Relaxed structures: F-43m GaN(110) on P63/mmc LiO(10-12)

2 cells of GaN(110) on 1 of LiO(10-12), with [1-10] along [1-210]; the film is strained by +3.1% and −2.5% in the plane and −0.8% along its normal. The learned potential PET-MAD placed the film on the substrate, for up to three pairs of terminations. DFT then relaxed up to 6 Å on each side of the interface, with the rest of the substrate held and the rest of the film rigid, and the same atoms of each slab alone.

The interface (24 Ga, 32 Li, 24 N and 32 O atoms), relaxed in r2SCAN+rVV10:
112
Lattice="3.1005 0 0 0 9.2752 0 0 0 50.4" pbc="T T F"
O 0.003 1.157 7.542
Li 1.558 5.266 7.768
O 0.01 6.235 8.03
Li 1.544 7.879 8.189
O 3.098 9.116 8.302
Li 1.551 0.949 8.421
Li 0.004 2.794 8.461
O 0.006 4.901 8.8
O 1.555 2.675 9.626
Li 0.003 6.639 9.937
O 1.552 7.758 10.276
Li 3.096 9.221 10.309
O 1.55 1.393 10.444
Li 1.547 4.547 10.4
Li 0 2.482 10.794
O 1.552 6.489 11.123
O 0.002 4.193 11.741
Li 1.55 8.199 12.166
O 0 0.07 12.45
Li 1.55 1.502 12.531
Li 0 6.14 12.531
O 0 2.934 12.612
Li 1.55 4.08 12.896
O 0 8.09 13.342
O 1.55 5.744 13.91
Li 0 0.479 14.355
O 1.55 1.625 14.639
Li 0 3.057 14.72
Li 1.55 7.694 14.72
O 1.55 4.489 14.801
Li 0 5.635 15.085
O 1.55 0.369 15.531
O 0 7.299 16.099
Li 1.55 2.033 16.545
O 0 3.179 16.829
Li 1.55 4.611 16.909
Li 0 9.249 16.909
O 0 6.043 16.99
Li 1.55 7.189 17.274
O 0 1.924 17.72
O 1.55 8.853 18.288
Li 0 3.588 18.734
O 1.55 4.734 19.018
Li 1.55 1.528 19.099
Li 0 6.166 19.099
O 1.55 7.598 19.18
Li 0 8.744 19.464
O 1.55 3.479 19.891
O 0.001 1.173 20.469
Li 1.551 5.129 20.915
Li 0 3.096 21.211
O 0.001 6.224 21.162
Li 1.551 7.72 21.241
O 0.001 9.223 21.38
Li 1.551 1.015 21.723
O 0.001 4.986 22.069
O 1.552 2.705 22.738
Li 0.001 6.722 23.001
O 1.551 7.829 23.167
Li 1.551 4.742 23.531
Li 0.002 2.68 23.723
O 1.553 1.621 23.839
Li 0.001 9.131 23.766
O 1.552 6.602 24.048
N 0.003 3.795 25.428
Ga 1.553 2.736 25.745
Ga 1.552 7.52 25.736
N 0.002 8.566 25.653
Ga 0.003 5 27.036
N 1.553 6.144 27.116
Ga 0.003 0.377 27.173
N 1.553 1.543 27.204
N 0.003 3.878 28.684
Ga 1.553 7.302 28.723
N 0.003 8.477 28.746
Ga 1.553 2.717 28.755
Ga 0.003 0.364 30.297
N 1.553 1.54 30.299
Ga 0.003 5.008 30.28
N 1.553 6.168 30.298
Ga 1.554 2.689 31.865
N 0.003 3.859 31.865
Ga 1.554 7.326 31.865
N 0.003 8.496 31.865
Ga 0.004 0.37 33.443
N 1.553 1.54 33.443
Ga 0.004 5.008 33.443
N 1.553 6.178 33.443
Ga 1.554 2.689 35.021
N 0.003 3.859 35.021
Ga 1.554 7.326 35.021
N 0.003 8.496 35.021
Ga 0.004 0.37 36.599
N 1.553 1.54 36.599
Ga 0.004 5.008 36.599
N 1.553 6.178 36.599
Ga 1.554 2.689 38.177
N 0.003 3.859 38.177
Ga 1.554 7.326 38.177
N 0.003 8.496 38.177
Ga 0.004 0.378 39.726
Ga 0.004 5.015 39.726
N 1.554 1.549 39.755
N 1.554 6.187 39.755
N 0.004 3.848 41.328
N 0.004 8.486 41.328
Ga 1.555 2.701 41.375
Ga 1.555 7.339 41.375
Ga 0.007 0.587 42.666
Ga 0.007 5.225 42.666
N 1.557 1.528 42.908
N 1.557 6.165 42.908

The slab of P63/mmc LiO(10-12) alone (32 Li and 32 O atoms), relaxed in r2SCAN+rVV10:
64
Lattice="3.1005 0 0 0 9.2752 0 0 0 30.24" pbc="T T F"
O 0.003 1.157 6.847
Li 1.558 5.266 7.072
O 0.01 6.235 7.334
Li 1.544 7.879 7.494
O 3.098 9.116 7.607
Li 1.551 0.949 7.726
Li 0.004 2.794 7.766
O 0.006 4.901 8.105
O 1.555 2.675 8.931
Li 0.003 6.639 9.241
O 1.552 7.758 9.581
Li 3.096 9.221 9.614
O 1.55 1.393 9.748
Li 1.547 4.547 9.704
Li 0 2.482 10.099
O 1.552 6.489 10.428
O 0.002 4.193 11.045
Li 1.55 8.199 11.471
O 0 0.07 11.755
Li 1.55 1.502 11.836
Li 0 6.14 11.836
O 0 2.934 11.917
Li 1.55 4.08 12.201
O 0 8.09 12.646
O 1.55 5.744 13.214
Li 0 0.479 13.66
O 1.55 1.625 13.944
Li 0 3.057 14.025
Li 1.55 7.694 14.025
O 1.55 4.489 14.106
Li 0 5.635 14.39
O 1.55 0.369 14.836
O 0 7.299 15.404
Li 1.55 2.033 15.849
O 0 3.179 16.133
Li 1.55 4.611 16.214
Li 0 9.249 16.214
O 0 6.043 16.295
Li 1.55 7.189 16.579
O 0 1.924 17.025
O 1.55 8.853 17.593
Li 0 3.588 18.039
O 1.55 4.734 18.323
Li 1.55 1.528 18.403
Li 0 6.166 18.403
O 1.55 7.598 18.484
Li 0 8.744 18.768
O 1.55 3.476 19.195
O 0 1.176 19.817
Li 1.551 5.167 20.16
O 0.001 6.257 20.514
Li 0.001 3.104 20.575
Li 1.551 7.715 20.656
O 0 9.178 20.663
Li 1.55 1.008 21.016
O 0.001 4.977 21.338
O 1.549 2.751 22.17
Li 1.551 4.856 22.523
Li 0.001 6.72 22.517
O 1.551 7.839 22.647
Li 0.001 9.048 22.773
O 1.55 1.397 22.916
Li 3.1 2.344 23.198
O 1.551 6.528 23.414

The strained slab of F-43m GaN(110) alone (24 Ga and 24 N atoms), relaxed in r2SCAN+rVV10:
48
Lattice="3.1005 0 0 0 9.2752 0 0 0 30.72" pbc="T T F"
N 0.006 3.863 6.685
N 0.006 8.5 6.685
Ga 1.556 2.92 6.922
Ga 1.556 7.557 6.922
Ga 0.006 0.395 8.22
Ga 0.006 5.032 8.22
N 1.556 1.541 8.264
N 1.556 6.179 8.264
N 0.005 3.878 9.843
N 0.005 8.515 9.843
Ga 1.555 2.709 9.864
Ga 1.555 7.346 9.864
Ga 0.005 0.382 11.412
N 1.555 1.551 11.421
Ga 0.005 5.019 11.412
N 1.555 6.189 11.421
Ga 1.555 2.703 12.99
N 0.004 3.873 12.99
Ga 1.555 7.341 12.99
N 0.004 8.511 12.99
Ga 0.005 0.385 14.568
N 1.554 1.555 14.568
Ga 0.005 5.022 14.568
N 1.554 6.192 14.568
Ga 1.555 2.703 16.146
N 0.004 3.873 16.146
Ga 1.555 7.341 16.146
N 0.004 8.511 16.146
Ga 0.005 0.385 17.724
N 1.554 1.555 17.724
Ga 0.005 5.022 17.724
N 1.554 6.192 17.724
Ga 1.555 2.703 19.302
N 0.004 3.873 19.301
Ga 1.555 7.341 19.302
N 0.004 8.511 19.301
Ga 0.005 0.392 20.851
N 1.555 1.564 20.88
Ga 0.005 5.03 20.851
N 1.555 6.201 20.88
Ga 1.556 2.716 22.5
N 0.005 3.863 22.453
Ga 1.556 7.353 22.5
N 0.005 8.5 22.453
Ga 0.008 0.602 23.79
Ga 0.008 5.239 23.79
N 1.558 1.542 24.033
N 1.558 6.18 24.033

The interface (24 Ga, 32 Li, 24 N and 32 O atoms), relaxed in r2SCAN+rVV10:
112
Lattice="3.1005 0 0 0 9.2752 0 0 0 50.4" pbc="T T F"
O 1.553 4.568 6.903
Li 3.04 2.397 7.114
Li 0.001 5.441 7.118
O 1.501 3.331 7.772
O 0.015 1.087 8.445
Li 1.549 4.983 8.824
O 0.003 6.206 8.986
Li 1.539 7.777 9.191
O 3.096 9.04 9.16
Li 0.006 2.962 9.312
Li 1.559 0.962 9.415
O 3.097 4.991 9.926
O 1.556 2.649 10.562
Li 3.1 6.637 10.936
O 1.551 7.772 11.224
Li 3.097 9.22 11.263
O 1.552 1.369 11.387
Li 1.546 4.575 11.364
Li 0.002 2.489 11.715
O 1.55 6.535 12.116
O 0 4.189 12.684
Li 1.55 8.199 13.129
O 0 0.07 13.414
Li 1.55 1.502 13.494
Li 0 6.14 13.494
O 0 2.934 13.575
Li 1.55 4.08 13.859
O 0 8.09 14.305
O 1.55 5.744 14.873
Li 0 0.479 15.319
O 1.55 1.625 15.603
Li 0 3.057 15.684
Li 1.55 7.694 15.684
O 1.55 4.489 15.764
Li 0 5.635 16.048
O 1.55 0.369 16.494
O 0 7.299 17.062
Li 1.55 2.033 17.508
O 0 3.179 17.792
Li 1.55 4.611 17.873
Li 0 9.249 17.873
O 0 6.043 17.953
Li 1.55 7.189 18.238
O 0 1.924 18.683
O 1.55 8.853 19.251
Li 3.1 3.603 19.663
O 1.55 4.751 19.982
Li 1.55 1.5 20.122
Li 3.1 6.194 20.055
O 1.55 7.596 20.12
Li 3.1 8.754 20.428
O 1.55 3.512 20.868
O 3.099 1.121 21.47
Li 1.55 5.217 21.881
Li 3.1 3.048 22.083
O 3.099 6.353 22.209
Li 1.549 7.698 22.19
O 3.098 9.121 22.311
Li 1.548 0.854 22.835
O 0.001 5.138 23.115
O 1.545 2.817 23.547
Li 1.552 4.735 24.233
Li 3.094 2.671 24.428
O 1.544 1.715 24.618
N 3.091 3.765 26.15
N 3.091 8.4 26.193
Ga 1.541 2.681 26.36
Ga 1.54 7.466 26.442
Ga 3.091 0.282 27.744
Ga 3.091 4.905 27.695
N 1.54 1.426 27.799
N 1.541 6.061 27.753
N 3.091 3.77 29.326
N 3.091 8.395 29.348
Ga 1.54 2.603 29.365
Ga 1.54 7.225 29.362
Ga 3.09 0.274 30.914
N 1.54 1.443 30.922
Ga 3.09 4.906 30.905
N 1.54 6.074 30.919
Ga 1.54 2.596 32.488
N 3.09 3.766 32.487
Ga 1.54 7.233 32.488
N 3.09 8.403 32.487
Ga 3.091 0.277 34.065
N 1.539 1.447 34.065
Ga 3.091 4.914 34.065
N 1.539 6.084 34.065
Ga 1.54 2.596 35.643
N 3.09 3.766 35.643
Ga 1.54 7.233 35.643
N 3.09 8.403 35.643
Ga 3.091 0.277 37.221
N 1.539 1.447 37.221
Ga 3.091 4.914 37.221
N 1.539 6.084 37.221
Ga 1.54 2.596 38.799
N 3.09 3.766 38.799
Ga 1.54 7.233 38.799
N 3.09 8.403 38.799
Ga 3.091 0.285 40.349
Ga 3.091 4.922 40.349
N 1.54 1.456 40.377
N 1.54 6.093 40.377
Ga 1.542 2.608 41.997
N 3.091 3.755 41.95
Ga 1.542 7.245 41.997
N 3.091 8.392 41.95
Ga 3.094 0.494 43.288
Ga 3.094 5.131 43.288
N 1.543 1.435 43.531
N 1.543 6.072 43.531

The slab of P63/mmc LiO(10-12) alone (32 Li and 32 O atoms), relaxed in r2SCAN+rVV10:
64
Lattice="3.1005 0 0 0 9.2752 0 0 0 32" pbc="T T F"
O 1.553 4.568 7.054
Li 3.04 2.397 7.264
Li 0.001 5.441 7.269
O 1.501 3.331 7.923
O 0.015 1.087 8.596
Li 1.549 4.983 8.975
O 0.003 6.206 9.136
Li 1.539 7.777 9.342
O 3.096 9.04 9.31
Li 0.006 2.962 9.463
Li 1.559 0.962 9.565
O 3.097 4.991 10.077
O 1.556 2.649 10.713
Li 3.1 6.637 11.087
O 1.551 7.772 11.374
Li 3.097 9.22 11.414
O 1.552 1.369 11.538
Li 1.546 4.575 11.515
Li 0.002 2.489 11.866
O 1.55 6.535 12.266
O 0 4.189 12.834
Li 1.55 8.199 13.28
O 0 0.07 13.564
Li 1.55 1.502 13.645
Li 0 6.14 13.645
O 0 2.934 13.726
Li 1.55 4.08 14.01
O 0 8.09 14.456
O 1.55 5.744 15.024
Li 0 0.479 15.469
O 1.55 1.625 15.753
Li 0 3.057 15.834
Li 1.55 7.694 15.834
O 1.55 4.489 15.915
Li 0 5.635 16.199
O 1.55 0.369 16.645
O 0 7.299 17.213
Li 1.55 2.033 17.659
O 0 3.179 17.943
Li 1.55 4.611 18.023
Li 0 9.249 18.023
O 0 6.043 18.104
Li 1.55 7.189 18.388
O 0 1.924 18.834
O 1.55 8.853 19.402
Li 0 3.577 19.843
O 1.55 4.728 20.116
Li 3.099 6.188 20.156
Li 1.55 1.533 20.301
O 1.55 7.586 20.254
Li 3.1 8.766 20.559
O 1.551 3.505 21.035
O 3.1 1.133 21.67
Li 1.55 5.24 21.928
O 3.1 6.344 22.321
Li 1.548 7.718 22.289
Li 0 3.053 22.418
O 3.099 9.081 22.425
Li 1.549 0.842 22.987
O 0.002 5.119 23.207
O 1.547 2.847 23.959
Li 1.552 4.697 24.13
O 1.548 1.53 24.733
Li 3.099 2.284 24.975
